Relaxed crystal structures

KInI2 (R-3m), relaxed in r2SCAN+rVV10:
{"group": "R-3m", "cell": {"a": 4.913, "c": 24.326}, "sites": [["I", "6c", 0, 0, 0.2502], ["In", "3a", 0, 0, 0], ["K", "3b", 0, 0, 0.5]]}

CsI3 (R-3m), relaxed in r2SCAN+rVV10:
{"group": "R-3m", "cell": {"a": 6.811, "c": 13.601}, "sites": [["I", "6c", 0, 0, 0.2851], ["Cs", "3a", 0, 0, 0], ["I", "3b", 0, 0, 0.5]]}
